Relaxed structures from a DFT study of these cases:
- a 2-atom Cu cluster on bare wurtzite ZnO(10-10)
- a single Cu adatom on bare wurtzite ZnO(10-10)
- a 3-atom Cu cluster on bare wurtzite ZnO(10-10)
- a 4-atom Cu cluster on bare wurtzite ZnO(10-10)
- a 5-atom Cu cluster on bare wurtzite ZnO(10-10)
- a 6-atom Cu cluster on bare wurtzite ZnO(10-10)

They can include metastable forms and reference structures, such as a clean host or a free molecule. Learned potentials proposed many of the starting structures, and made any amorphous part.

A slab (Cu6O64Zn64), relaxed in r2SCAN+rVV10 with the first 64 atoms held:
134
Lattice="12.9027 0 0 0 10.3924 0 0 0 27.8" pbc="T T F"
O 1.607 1.972 2
O 4.833 1.972 2
O 8.059 1.972 2
O 11.284 1.972 2
O 1.607 7.168 2
O 4.833 7.168 2
O 8.059 7.168 2
O 11.284 7.168 2
Zn 1.607 0.163 2.344
Zn 4.833 0.163 2.344
Zn 8.059 0.163 2.344
Zn 11.284 0.163 2.344
Zn 1.607 5.359 2.344
Zn 4.833 5.359 2.344
Zn 8.059 5.359 2.344
Zn 11.284 5.359 2.344
Zn 3.22 2.578 2.815
Zn 6.446 2.578 2.815
Zn 9.671 2.578 2.815
Zn 12.897 2.578 2.815
Zn 3.22 7.774 2.815
Zn 6.446 7.774 2.815
Zn 9.671 7.774 2.815
Zn 12.897 7.774 2.815
O 3.22 4.541 2.964
O 6.446 4.541 2.964
O 9.671 4.541 2.964
O 12.897 4.541 2.964
O 3.22 9.737 2.964
O 6.446 9.737 2.964
O 9.671 9.737 2.964
O 12.897 9.737 2.964
O 3.22 1.941 4.765
O 6.446 1.941 4.765
O 9.671 1.941 4.765
O 12.897 1.941 4.765
O 3.22 7.137 4.765
O 6.446 7.137 4.765
O 9.671 7.137 4.765
O 12.897 7.137 4.765
Zn 3.22 5.179 4.878
Zn 6.446 5.179 4.878
Zn 9.671 5.179 4.878
Zn 12.897 5.179 4.878
Zn 3.22 10.376 4.878
Zn 6.446 10.376 4.878
Zn 9.671 10.376 4.878
Zn 12.897 10.376 4.878
Zn 1.607 2.556 5.675
Zn 4.833 2.556 5.675
Zn 8.059 2.556 5.675
Zn 11.284 2.556 5.675
Zn 1.607 7.752 5.675
Zn 4.833 7.752 5.675
Zn 8.059 7.752 5.675
Zn 11.284 7.752 5.675
O 1.607 4.53 5.758
O 4.833 4.53 5.758
O 8.059 4.53 5.758
O 11.284 4.53 5.758
O 1.607 9.726 5.758
O 4.833 9.726 5.758
O 8.059 9.726 5.758
O 11.284 9.726 5.758
O 1.613 1.926 7.559
O 4.827 1.926 7.559
O 8.044 1.944 7.559
O 11.299 1.944 7.559
Zn 1.609 5.17 7.64
Zn 4.831 5.17 7.64
Zn 8.043 5.179 7.621
Zn 11.3 5.179 7.621
O 1.586 7.142 7.582
O 4.853 7.142 7.582
O 8.063 7.136 7.556
O 11.279 7.136 7.556
Zn 8.017 10.359 7.613
Zn 11.326 10.359 7.613
Zn 1.609 10.336 7.652
Zn 4.83 10.336 7.652
Zn 0.011 2.571 8.449
Zn 3.22 2.58 8.444
Zn 6.429 2.571 8.449
Zn 9.672 2.589 8.394
O 9.672 9.736 8.412
O 9.672 4.541 8.521
Zn 3.22 7.763 8.463
Zn 6.486 7.783 8.501
Zn 9.671 7.772 8.503
Zn 12.856 7.783 8.502
O 3.22 4.542 8.561
O 6.45 4.535 8.56
O 12.893 4.534 8.56
O 3.22 9.724 8.562
O 6.447 9.746 8.574
O 12.895 9.745 8.576
O 9.672 1.934 10.303
Zn 9.674 10.329 10.254
O 0.01 1.901 10.36
O 3.22 1.924 10.356
O 6.43 1.903 10.36
Zn 9.672 5.258 10.361
O 3.219 7.134 10.389
O 6.504 7.169 10.4
O 9.671 7.187 10.355
O 12.837 7.169 10.401
Zn 0.036 5.219 10.458
Zn 3.22 5.169 10.519
Zn 6.405 5.219 10.459
Zn 3.219 10.342 10.513
Zn 6.485 10.302 10.538
Zn 12.855 10.301 10.54
Zn 8.052 2.649 10.962
Zn 11.291 2.649 10.963
Zn 1.612 2.736 10.979
Zn 4.828 2.737 10.98
Zn 1.582 7.929 11.014
Zn 4.857 7.928 11.013
O 1.595 4.549 11.32
O 8.064 4.501 11.256
O 11.281 4.501 11.254
O 4.846 4.55 11.321
O 1.596 9.751 11.327
O 4.842 9.75 11.326
O 8.158 9.78 11.31
O 11.183 9.779 11.318
Zn 8.072 7.783 11.475
Zn 11.268 7.784 11.476
Cu 9.659 9.245 12.715
Cu 8.354 5.431 12.883
Cu 10.997 5.429 12.884
Cu 8.467 7.535 13.862
Cu 10.849 7.535 13.856
Cu 9.674 5.676 14.781

A slab (Cu6O64Zn64), relaxed in r2SCAN+rVV10 with the first 64 atoms held:
134
Lattice="12.9027 0 0 0 10.3924 0 0 0 27.8" pbc="T T F"
O 1.607 1.972 2
O 4.833 1.972 2
O 8.059 1.972 2
O 11.284 1.972 2
O 1.607 7.168 2
O 4.833 7.168 2
O 8.059 7.168 2
O 11.284 7.168 2
Zn 1.607 0.163 2.344
Zn 4.833 0.163 2.344
Zn 8.059 0.163 2.344
Zn 11.284 0.163 2.344
Zn 1.607 5.359 2.344
Zn 4.833 5.359 2.344
Zn 8.059 5.359 2.344
Zn 11.284 5.359 2.344
Zn 3.22 2.578 2.815
Zn 6.446 2.578 2.815
Zn 9.671 2.578 2.815
Zn 12.897 2.578 2.815
Zn 3.22 7.774 2.815
Zn 6.446 7.774 2.815
Zn 9.671 7.774 2.815
Zn 12.897 7.774 2.815
O 3.22 4.541 2.964
O 6.446 4.541 2.964
O 9.671 4.541 2.964
O 12.897 4.541 2.964
O 3.22 9.737 2.964
O 6.446 9.737 2.964
O 9.671 9.737 2.964
O 12.897 9.737 2.964
O 3.22 1.941 4.765
O 6.446 1.941 4.765
O 9.671 1.941 4.765
O 12.897 1.941 4.765
O 3.22 7.137 4.765
O 6.446 7.137 4.765
O 9.671 7.137 4.765
O 12.897 7.137 4.765
Zn 3.22 5.179 4.878
Zn 6.446 5.179 4.878
Zn 9.671 5.179 4.878
Zn 12.897 5.179 4.878
Zn 3.22 10.376 4.878
Zn 6.446 10.376 4.878
Zn 9.671 10.376 4.878
Zn 12.897 10.376 4.878
Zn 1.607 2.556 5.675
Zn 4.833 2.556 5.675
Zn 8.059 2.556 5.675
Zn 11.284 2.556 5.675
Zn 1.607 7.752 5.675
Zn 4.833 7.752 5.675
Zn 8.059 7.752 5.675
Zn 11.284 7.752 5.675
O 1.607 4.53 5.758
O 4.833 4.53 5.758
O 8.059 4.53 5.758
O 11.284 4.53 5.758
O 1.607 9.726 5.758
O 4.833 9.726 5.758
O 8.059 9.726 5.758
O 11.284 9.726 5.758
O 11.284 1.941 7.539
O 1.624 1.936 7.559
O 4.833 1.949 7.61
O 8.042 1.937 7.558
Zn 1.649 5.152 7.626
Zn 8.017 5.152 7.627
Zn 11.284 5.17 7.618
O 1.632 7.132 7.556
O 4.833 7.119 7.563
O 8.034 7.132 7.556
O 11.285 7.147 7.563
Zn 1.636 10.368 7.627
Zn 8.029 10.369 7.627
Zn 11.285 10.378 7.616
Zn 4.833 5.127 7.655
Zn 4.833 10.37 7.654
Zn 0 2.605 8.436
Zn 9.665 2.606 8.435
Zn 0.014 7.76 8.416
Zn 9.652 7.76 8.416
O 0.005 4.567 8.49
O 9.661 4.568 8.49
Zn 3.235 7.763 8.464
Zn 6.431 7.763 8.464
O 0.003 9.722 8.524
O 9.663 9.722 8.522
Zn 3.194 2.562 8.554
Zn 6.472 2.562 8.554
O 3.223 4.529 8.573
O 6.443 4.529 8.572
O 3.217 9.73 8.6
O 6.449 9.731 8.601
O 9.714 1.982 10.275
O 12.854 1.981 10.276
O 0.04 7.116 10.332
O 9.626 7.117 10.331
Zn 9.668 0.036 10.353
Zn 12.901 0.035 10.356
Zn 0.09 5.109 10.397
Zn 9.577 5.109 10.397
O 3.22 7.081 10.374
O 6.447 7.083 10.374
Zn 3.246 0.01 10.524
Zn 6.42 0.01 10.525
O 3.153 1.956 10.47
O 6.513 1.956 10.47
Zn 3.197 5.072 10.539
Zn 6.467 5.074 10.538
Zn 11.284 7.788 10.929
Zn 4.833 2.704 11.036
Zn 1.635 7.896 10.998
Zn 4.833 7.893 10.99
Zn 8.032 7.898 10.998
Zn 11.283 2.643 11.241
O 11.285 4.716 11.196
O 11.282 9.654 11.236
O 1.587 4.473 11.343
O 4.833 4.534 11.345
O 8.077 4.475 11.341
O 4.833 9.709 11.341
O 1.581 9.728 11.383
O 8.086 9.73 11.384
Zn 1.472 2.59 11.493
Zn 8.191 2.592 11.492
Cu 11.29 0.458 12.74
Cu 8.732 0.564 12.749
Cu 0.94 0.56 12.753
Cu 11.288 4.24 13.045
Cu 10.048 2.333 13.528
Cu 12.528 2.33 13.529

A slab (Cu6O64Zn64), relaxed in r2SCAN+rVV10 with the first 64 atoms held:
134
Lattice="12.9027 0 0 0 10.3924 0 0 0 27.8" pbc="T T F"
O 1.607 1.972 2
O 4.833 1.972 2
O 8.059 1.972 2
O 11.284 1.972 2
O 1.607 7.168 2
O 4.833 7.168 2
O 8.059 7.168 2
O 11.284 7.168 2
Zn 1.607 0.163 2.344
Zn 4.833 0.163 2.344
Zn 8.059 0.163 2.344
Zn 11.284 0.163 2.344
Zn 1.607 5.359 2.344
Zn 4.833 5.359 2.344
Zn 8.059 5.359 2.344
Zn 11.284 5.359 2.344
Zn 3.22 2.578 2.815
Zn 6.446 2.578 2.815
Zn 9.671 2.578 2.815
Zn 12.897 2.578 2.815
Zn 3.22 7.774 2.815
Zn 6.446 7.774 2.815
Zn 9.671 7.774 2.815
Zn 12.897 7.774 2.815
O 3.22 4.541 2.964
O 6.446 4.541 2.964
O 9.671 4.541 2.964
O 12.897 4.541 2.964
O 3.22 9.737 2.964
O 6.446 9.737 2.964
O 9.671 9.737 2.964
O 12.897 9.737 2.964
O 3.22 1.941 4.765
O 6.446 1.941 4.765
O 9.671 1.941 4.765
O 12.897 1.941 4.765
O 3.22 7.137 4.765
O 6.446 7.137 4.765
O 9.671 7.137 4.765
O 12.897 7.137 4.765
Zn 3.22 5.179 4.878
Zn 6.446 5.179 4.878
Zn 9.671 5.179 4.878
Zn 12.897 5.179 4.878
Zn 3.22 10.376 4.878
Zn 6.446 10.376 4.878
Zn 9.671 10.376 4.878
Zn 12.897 10.376 4.878
Zn 1.607 2.556 5.675
Zn 4.833 2.556 5.675
Zn 8.059 2.556 5.675
Zn 11.284 2.556 5.675
Zn 1.607 7.752 5.675
Zn 4.833 7.752 5.675
Zn 8.059 7.752 5.675
Zn 11.284 7.752 5.675
O 1.607 4.53 5.758
O 4.833 4.53 5.758
O 8.059 4.53 5.758
O 11.284 4.53 5.758
O 1.607 9.726 5.758
O 4.833 9.726 5.758
O 8.059 9.726 5.758
O 11.284 9.726 5.758
O 1.612 7.129 7.545
O 4.828 7.128 7.545
O 1.599 1.945 7.564
O 4.841 1.946 7.565
O 8.062 1.928 7.561
O 11.28 1.928 7.561
Zn 1.606 5.168 7.63
Zn 4.834 5.168 7.63
Zn 8.057 5.168 7.644
Zn 11.285 5.168 7.644
O 8.043 7.139 7.578
O 11.299 7.139 7.578
Zn 8.072 10.339 7.639
Zn 11.27 10.339 7.638
Zn 1.585 10.361 7.617
Zn 4.856 10.362 7.617
Zn 3.22 2.566 8.433
Zn 6.459 2.585 8.441
Zn 9.671 2.579 8.447
Zn 12.884 2.584 8.44
Zn 0.033 7.765 8.493
Zn 3.221 7.794 8.457
Zn 6.407 7.765 8.494
Zn 9.671 7.763 8.466
O 6.448 9.735 8.54
O 12.895 9.735 8.54
O 3.221 9.763 8.488
O 0.005 4.542 8.572
O 3.22 4.526 8.565
O 6.435 4.543 8.573
O 9.671 4.54 8.565
O 9.671 9.728 8.573
O 3.219 1.884 10.346
O 3.222 7.21 10.293
O 6.465 1.911 10.352
O 9.671 1.921 10.361
O 12.879 1.912 10.352
Zn 3.22 5.26 10.405
O 9.672 7.137 10.39
O 0.049 7.161 10.386
O 6.391 7.162 10.387
Zn 3.221 10.275 10.379
Zn 12.845 10.322 10.449
Zn 6.462 5.208 10.487
Zn 9.671 5.175 10.518
Zn 12.879 5.207 10.485
Zn 6.498 10.321 10.45
Zn 9.671 10.339 10.526
Zn 1.603 2.65 10.976
Zn 4.837 2.644 10.978
Zn 11.276 2.749 10.98
Zn 8.067 2.75 10.98
Zn 8.03 7.915 11.022
Zn 11.314 7.916 11.021
O 1.613 4.483 11.338
O 4.827 4.479 11.338
O 8.046 4.559 11.33
O 11.296 4.558 11.329
O 1.589 9.753 11.271
O 4.851 9.757 11.275
O 8.061 9.738 11.354
O 11.283 9.739 11.354
Zn 1.646 7.731 11.464
Zn 4.797 7.735 11.469
Cu 1.982 5.75 12.766
Cu 4.452 5.747 12.761
Cu 1.987 9.57 13.117
Cu 4.46 9.565 13.125
Cu 3.221 7.564 13.552
Cu 3.214 9.388 15.058

A slab (Cu6O64Zn64), relaxed in PBEsol with the first 64 atoms held:
134
Lattice="12.9027 0 0 0 10.3924 0 0 0 27.8" pbc="T T F"
O 1.607 1.972 2
O 4.833 1.972 2
O 8.059 1.972 2
O 11.284 1.972 2
O 1.607 7.168 2
O 4.833 7.168 2
O 8.059 7.168 2
O 11.284 7.168 2
Zn 1.607 0.163 2.344
Zn 4.833 0.163 2.344
Zn 8.059 0.163 2.344
Zn 11.284 0.163 2.344
Zn 1.607 5.359 2.344
Zn 4.833 5.359 2.344
Zn 8.059 5.359 2.344
Zn 11.284 5.359 2.344
Zn 3.22 2.578 2.815
Zn 6.446 2.578 2.815
Zn 9.671 2.578 2.815
Zn 12.897 2.578 2.815
Zn 3.22 7.774 2.815
Zn 6.446 7.774 2.815
Zn 9.671 7.774 2.815
Zn 12.897 7.774 2.815
O 3.22 4.541 2.964
O 6.446 4.541 2.964
O 9.671 4.541 2.964
O 12.897 4.541 2.964
O 3.22 9.737 2.964
O 6.446 9.737 2.964
O 9.671 9.737 2.964
O 12.897 9.737 2.964
O 3.22 1.941 4.765
O 6.446 1.941 4.765
O 9.671 1.941 4.765
O 12.897 1.941 4.765
O 3.22 7.137 4.765
O 6.446 7.137 4.765
O 9.671 7.137 4.765
O 12.897 7.137 4.765
Zn 3.22 5.179 4.878
Zn 6.446 5.179 4.878
Zn 9.671 5.179 4.878
Zn 12.897 5.179 4.878
Zn 3.22 10.376 4.878
Zn 6.446 10.376 4.878
Zn 9.671 10.376 4.878
Zn 12.897 10.376 4.878
Zn 1.607 2.556 5.675
Zn 4.833 2.556 5.675
Zn 8.059 2.556 5.675
Zn 11.284 2.556 5.675
Zn 1.607 7.752 5.675
Zn 4.833 7.752 5.675
Zn 8.059 7.752 5.675
Zn 11.284 7.752 5.675
O 1.607 4.53 5.758
O 4.833 4.53 5.758
O 8.059 4.53 5.758
O 11.284 4.53 5.758
O 1.607 9.726 5.758
O 4.833 9.726 5.758
O 8.059 9.726 5.758
O 11.284 9.726 5.758
O 11.284 1.941 7.543
O 1.624 1.938 7.564
O 4.833 1.949 7.615
O 8.042 1.938 7.564
Zn 1.647 5.151 7.631
Zn 8.019 5.151 7.631
Zn 11.284 5.17 7.622
O 1.63 7.132 7.561
O 4.833 7.119 7.569
O 8.035 7.132 7.561
O 11.284 7.148 7.569
Zn 1.636 10.368 7.631
Zn 8.03 10.368 7.631
Zn 11.284 10.376 7.62
Zn 4.833 5.127 7.66
Zn 4.833 10.369 7.657
Zn -0.001 2.606 8.441
Zn 9.666 2.606 8.441
Zn 0.014 7.761 8.428
Zn 9.651 7.761 8.428
O 0.003 4.569 8.507
O 9.663 4.569 8.507
Zn 3.234 7.763 8.472
Zn 6.432 7.763 8.472
O 0.003 9.725 8.537
O 9.663 9.725 8.537
Zn 3.195 2.563 8.56
Zn 6.47 2.563 8.56
O 3.222 4.532 8.584
O 6.444 4.532 8.585
O 3.217 9.733 8.611
O 6.449 9.733 8.611
O 9.716 1.983 10.287
O 12.852 1.983 10.286
O 0.042 7.113 10.349
O 9.623 7.113 10.35
Zn 9.67 0.036 10.37
Zn 12.899 0.037 10.371
Zn 0.091 5.107 10.416
Zn 9.574 5.108 10.417
O 3.219 7.081 10.389
O 6.447 7.081 10.389
Zn 3.252 0.013 10.535
Zn 6.414 0.013 10.536
O 3.151 1.958 10.485
O 6.515 1.958 10.485
Zn 3.199 5.074 10.554
Zn 6.467 5.074 10.555
Zn 11.284 7.793 10.93
Zn 4.833 2.721 11.026
Zn 1.637 7.914 10.999
Zn 4.833 7.91 10.984
Zn 8.029 7.914 10.999
O 11.284 4.724 11.234
Zn 11.284 2.643 11.255
O 11.284 9.654 11.266
O 1.59 4.482 11.371
O 4.833 4.543 11.373
O 8.076 4.481 11.371
O 1.587 9.741 11.411
O 4.833 9.717 11.37
O 8.079 9.742 11.412
Zn 1.47 2.6 11.491
Zn 8.196 2.6 11.492
Cu 0.915 0.565 12.75
Cu 11.287 0.467 12.751
Cu 8.754 0.565 12.75
Cu 11.286 4.245 13.067
Cu 10.05 2.332 13.542
Cu 12.522 2.332 13.543

A slab (Cu6O64Zn64), relaxed in rev-vdW-DF2 with the first 64 atoms held:
134
Lattice="12.9027 0 0 0 10.3924 0 0 0 27.8" pbc="T T F"
O 1.607 1.972 2
O 4.833 1.972 2
O 8.059 1.972 2
O 11.284 1.972 2
O 1.607 7.168 2
O 4.833 7.168 2
O 8.059 7.168 2
O 11.284 7.168 2
Zn 1.607 0.163 2.344
Zn 4.833 0.163 2.344
Zn 8.059 0.163 2.344
Zn 11.284 0.163 2.344
Zn 1.607 5.359 2.344
Zn 4.833 5.359 2.344
Zn 8.059 5.359 2.344
Zn 11.284 5.359 2.344
Zn 3.22 2.578 2.815
Zn 6.446 2.578 2.815
Zn 9.671 2.578 2.815
Zn 12.897 2.578 2.815
Zn 3.22 7.774 2.815
Zn 6.446 7.774 2.815
Zn 9.671 7.774 2.815
Zn 12.897 7.774 2.815
O 3.22 4.541 2.964
O 6.446 4.541 2.964
O 9.671 4.541 2.964
O 12.897 4.541 2.964
O 3.22 9.737 2.964
O 6.446 9.737 2.964
O 9.671 9.737 2.964
O 12.897 9.737 2.964
O 3.22 1.941 4.765
O 6.446 1.941 4.765
O 9.671 1.941 4.765
O 12.897 1.941 4.765
O 3.22 7.137 4.765
O 6.446 7.137 4.765
O 9.671 7.137 4.765
O 12.897 7.137 4.765
Zn 3.22 5.179 4.878
Zn 6.446 5.179 4.878
Zn 9.671 5.179 4.878
Zn 12.897 5.179 4.878
Zn 3.22 10.376 4.878
Zn 6.446 10.376 4.878
Zn 9.671 10.376 4.878
Zn 12.897 10.376 4.878
Zn 1.607 2.556 5.675
Zn 4.833 2.556 5.675
Zn 8.059 2.556 5.675
Zn 11.284 2.556 5.675
Zn 1.607 7.752 5.675
Zn 4.833 7.752 5.675
Zn 8.059 7.752 5.675
Zn 11.284 7.752 5.675
O 1.607 4.53 5.758
O 4.833 4.53 5.758
O 8.059 4.53 5.758
O 11.284 4.53 5.758
O 1.607 9.726 5.758
O 4.833 9.726 5.758
O 8.059 9.726 5.758
O 11.284 9.726 5.758
O 1.62 1.939 7.589
O 4.833 1.95 7.636
O 8.045 1.939 7.589
O 11.284 1.944 7.571
Zn 11.284 5.157 7.645
O 1.629 7.133 7.582
O 4.833 7.12 7.59
O 8.037 7.133 7.582
O 11.284 7.147 7.587
Zn 11.284 10.367 7.644
Zn 1.646 5.14 7.655
Zn 4.833 5.118 7.684
Zn 8.019 5.14 7.655
Zn 1.635 10.358 7.655
Zn 4.833 10.36 7.681
Zn 8.031 10.358 7.655
Zn 9.668 2.585 8.514
Zn 12.901 2.584 8.515
Zn 0.012 7.75 8.484
Zn 3.233 7.75 8.528
Zn 6.433 7.75 8.529
Zn 9.654 7.749 8.484
Zn 3.195 2.55 8.614
Zn 6.47 2.55 8.614
O 3.222 4.532 8.643
O 6.444 4.532 8.643
O 0.003 4.563 8.564
O 9.663 4.563 8.564
O 0.001 9.727 8.596
O 9.665 9.726 8.595
O 3.217 9.732 8.665
O 6.449 9.732 8.665
Zn 9.666 0.022 10.45
O 9.711 1.981 10.388
O 12.857 1.981 10.389
O 0.036 7.114 10.419
O 9.629 7.114 10.419
Zn 0 0.022 10.45
Zn 0.088 5.096 10.485
Zn 9.578 5.096 10.485
O 3.221 7.081 10.461
O 6.445 7.081 10.461
O 3.15 1.955 10.555
O 6.515 1.955 10.555
Zn 3.201 5.065 10.63
Zn 6.464 5.065 10.63
Zn 3.249 10.389 10.607
Zn 6.417 10.389 10.608
Zn 11.284 7.779 11.08
Zn 1.633 7.88 11.143
Zn 4.833 7.887 11.132
Zn 8.034 7.88 11.143
Zn 4.833 2.697 11.17
O 11.284 4.716 11.344
Zn 11.284 2.639 11.379
O 11.284 9.663 11.386
O 1.586 4.493 11.484
O 4.833 4.539 11.491
O 8.08 4.493 11.483
O 1.582 9.731 11.517
O 4.833 9.716 11.484
O 8.084 9.731 11.518
Zn 1.485 2.596 11.616
Zn 8.181 2.596 11.616
Cu 11.287 0.449 12.924
Cu 0.958 0.555 12.918
Cu 8.711 0.555 12.918
Cu 11.286 4.289 13.22
Cu 10.027 2.352 13.707
Cu 12.546 2.353 13.709

A slab (Cu6O64Zn64), relaxed in PBEsol with the first 64 atoms held:
134
Lattice="12.9027 0 0 0 10.3924 0 0 0 27.8" pbc="T T F"
O 1.607 1.972 2
O 4.833 1.972 2
O 8.059 1.972 2
O 11.284 1.972 2
O 1.607 7.168 2
O 4.833 7.168 2
O 8.059 7.168 2
O 11.284 7.168 2
Zn 1.607 0.163 2.344
Zn 4.833 0.163 2.344
Zn 8.059 0.163 2.344
Zn 11.284 0.163 2.344
Zn 1.607 5.359 2.344
Zn 4.833 5.359 2.344
Zn 8.059 5.359 2.344
Zn 11.284 5.359 2.344
Zn 3.22 2.578 2.815
Zn 6.446 2.578 2.815
Zn 9.671 2.578 2.815
Zn 12.897 2.578 2.815
Zn 3.22 7.774 2.815
Zn 6.446 7.774 2.815
Zn 9.671 7.774 2.815
Zn 12.897 7.774 2.815
O 3.22 4.541 2.964
O 6.446 4.541 2.964
O 9.671 4.541 2.964
O 12.897 4.541 2.964
O 3.22 9.737 2.964
O 6.446 9.737 2.964
O 9.671 9.737 2.964
O 12.897 9.737 2.964
O 3.22 1.941 4.765
O 6.446 1.941 4.765
O 9.671 1.941 4.765
O 12.897 1.941 4.765
O 3.22 7.137 4.765
O 6.446 7.137 4.765
O 9.671 7.137 4.765
O 12.897 7.137 4.765
Zn 3.22 5.179 4.878
Zn 6.446 5.179 4.878
Zn 9.671 5.179 4.878
Zn 12.897 5.179 4.878
Zn 3.22 10.376 4.878
Zn 6.446 10.376 4.878
Zn 9.671 10.376 4.878
Zn 12.897 10.376 4.878
Zn 1.607 2.556 5.675
Zn 4.833 2.556 5.675
Zn 8.059 2.556 5.675
Zn 11.284 2.556 5.675
Zn 1.607 7.752 5.675
Zn 4.833 7.752 5.675
Zn 8.059 7.752 5.675
Zn 11.284 7.752 5.675
O 1.607 4.53 5.758
O 4.833 4.53 5.758
O 8.059 4.53 5.758
O 11.284 4.53 5.758
O 1.607 9.726 5.758
O 4.833 9.726 5.758
O 8.059 9.726 5.758
O 11.284 9.726 5.758
O 1.6 1.947 7.571
O 4.841 1.947 7.571
O 8.062 1.927 7.566
O 11.28 1.927 7.566
Zn 1.604 5.169 7.632
Zn 4.836 5.169 7.632
Zn 8.06 5.167 7.645
Zn 11.283 5.167 7.645
O 1.611 7.132 7.553
O 4.83 7.132 7.553
O 8.043 7.14 7.584
O 11.3 7.14 7.584
Zn 8.072 10.338 7.643
Zn 11.271 10.338 7.642
Zn 1.586 10.362 7.621
Zn 4.855 10.362 7.621
Zn 3.22 2.57 8.44
Zn 6.461 2.586 8.448
Zn 12.882 2.586 8.448
Zn 9.671 2.579 8.455
Zn 0.03 7.766 8.503
Zn 3.22 7.797 8.458
Zn 6.41 7.766 8.503
Zn 9.671 7.765 8.47
O 3.22 9.768 8.513
O 0.004 4.546 8.584
O 3.22 4.531 8.577
O 6.436 4.546 8.584
O 9.671 4.541 8.578
O 6.446 9.737 8.558
O 9.671 9.73 8.587
O 12.897 9.737 8.558
O 3.221 7.215 10.301
O 3.22 1.892 10.368
O 6.467 1.912 10.368
O 9.671 1.919 10.376
O 12.877 1.913 10.368
Zn 3.22 5.263 10.416
O 9.672 7.135 10.401
O 0.05 7.166 10.41
O 6.391 7.166 10.41
Zn 3.22 10.285 10.402
Zn 6.478 5.212 10.497
Zn 9.671 5.173 10.534
Zn 12.864 5.211 10.496
Zn 6.505 10.325 10.467
Zn 9.671 10.341 10.544
Zn 12.838 10.325 10.467
Zn 1.599 2.667 10.972
Zn 4.842 2.665 10.973
Zn 8.071 2.767 10.977
Zn 11.272 2.767 10.977
Zn 8.036 7.933 11.014
Zn 11.307 7.934 11.014
O 1.585 9.765 11.312
O 4.855 9.767 11.313
O 1.601 4.498 11.36
O 4.839 4.496 11.36
O 8.05 4.568 11.365
O 11.293 4.567 11.365
O 8.062 9.748 11.388
O 11.281 9.748 11.388
Zn 1.652 7.74 11.464
Zn 4.789 7.741 11.466
Cu 2.001 5.747 12.766
Cu 4.437 5.746 12.763
Cu 1.992 9.563 13.141
Cu 4.45 9.561 13.144
Cu 3.221 7.558 13.575
Cu 3.219 9.379 15.084

A slab (Cu6O64Zn64), relaxed in rev-vdW-DF2 with the first 64 atoms held:
134
Lattice="12.9027 0 0 0 10.3924 0 0 0 27.8" pbc="T T F"
O 1.607 1.972 2
O 4.833 1.972 2
O 8.059 1.972 2
O 11.284 1.972 2
O 1.607 7.168 2
O 4.833 7.168 2
O 8.059 7.168 2
O 11.284 7.168 2
Zn 1.607 0.163 2.344
Zn 4.833 0.163 2.344
Zn 8.059 0.163 2.344
Zn 11.284 0.163 2.344
Zn 1.607 5.359 2.344
Zn 4.833 5.359 2.344
Zn 8.059 5.359 2.344
Zn 11.284 5.359 2.344
Zn 3.22 2.578 2.815
Zn 6.446 2.578 2.815
Zn 9.671 2.578 2.815
Zn 12.897 2.578 2.815
Zn 3.22 7.774 2.815
Zn 6.446 7.774 2.815
Zn 9.671 7.774 2.815
Zn 12.897 7.774 2.815
O 3.22 4.541 2.964
O 6.446 4.541 2.964
O 9.671 4.541 2.964
O 12.897 4.541 2.964
O 3.22 9.737 2.964
O 6.446 9.737 2.964
O 9.671 9.737 2.964
O 12.897 9.737 2.964
O 3.22 1.941 4.765
O 6.446 1.941 4.765
O 9.671 1.941 4.765
O 12.897 1.941 4.765
O 3.22 7.137 4.765
O 6.446 7.137 4.765
O 9.671 7.137 4.765
O 12.897 7.137 4.765
Zn 3.22 5.179 4.878
Zn 6.446 5.179 4.878
Zn 9.671 5.179 4.878
Zn 12.897 5.179 4.878
Zn 3.22 10.376 4.878
Zn 6.446 10.376 4.878
Zn 9.671 10.376 4.878
Zn 12.897 10.376 4.878
Zn 1.607 2.556 5.675
Zn 4.833 2.556 5.675
Zn 8.059 2.556 5.675
Zn 11.284 2.556 5.675
Zn 1.607 7.752 5.675
Zn 4.833 7.752 5.675
Zn 8.059 7.752 5.675
Zn 11.284 7.752 5.675
O 1.607 4.53 5.758
O 4.833 4.53 5.758
O 8.059 4.53 5.758
O 11.284 4.53 5.758
O 1.607 9.726 5.758
O 4.833 9.726 5.758
O 8.059 9.726 5.758
O 11.284 9.726 5.758
O 1.6 1.946 7.59
O 4.84 1.946 7.59
O 8.063 1.929 7.587
O 11.279 1.929 7.587
O 1.612 7.133 7.577
O 4.828 7.133 7.577
O 8.044 7.141 7.606
O 11.299 7.141 7.606
Zn 1.585 10.349 7.644
Zn 4.855 10.35 7.644
Zn 1.604 5.159 7.656
Zn 4.836 5.158 7.656
Zn 8.061 5.157 7.671
Zn 11.281 5.157 7.671
Zn 8.073 10.329 7.668
Zn 11.27 10.329 7.668
Zn 3.22 2.557 8.497
Zn 6.459 2.571 8.506
Zn 9.671 2.565 8.517
Zn 12.883 2.57 8.506
Zn 3.22 7.771 8.533
Zn 9.671 7.752 8.533
O 0.003 4.544 8.638
O 3.22 4.531 8.63
O 6.437 4.544 8.639
O 9.671 4.541 8.638
Zn 6.41 7.75 8.563
Zn 0.03 7.75 8.562
O 6.446 9.735 8.614
O 9.671 9.731 8.647
O 12.896 9.735 8.614
O 3.22 9.757 8.561
O 3.22 1.884 10.434
O 6.466 1.909 10.44
O 12.877 1.909 10.44
O 3.221 7.208 10.401
O 9.671 1.918 10.455
Zn 3.22 5.246 10.493
O 9.672 7.134 10.48
O 0.054 7.16 10.486
O 6.386 7.161 10.486
Zn 3.22 10.265 10.462
Zn 6.501 10.308 10.541
Zn 12.841 10.309 10.54
Zn 6.471 5.193 10.569
Zn 9.671 5.16 10.615
Zn 12.871 5.193 10.568
Zn 9.671 10.327 10.626
Zn 1.602 2.637 11.118
Zn 4.838 2.635 11.119
Zn 8.067 2.74 11.129
Zn 11.276 2.739 11.129
Zn 8.031 7.905 11.166
Zn 11.312 7.906 11.166
O 1.594 9.766 11.419
O 4.846 9.768 11.42
O 1.611 4.489 11.471
O 4.829 4.487 11.471
O 8.045 4.563 11.479
O 11.298 4.563 11.479
O 8.057 9.742 11.503
O 11.286 9.743 11.502
Zn 1.646 7.733 11.592
Zn 4.795 7.734 11.595
Cu 1.974 5.734 12.934
Cu 4.463 5.734 12.932
Cu 1.966 9.612 13.285
Cu 4.476 9.611 13.287
Cu 3.22 7.577 13.729
Cu 3.219 9.444 15.246
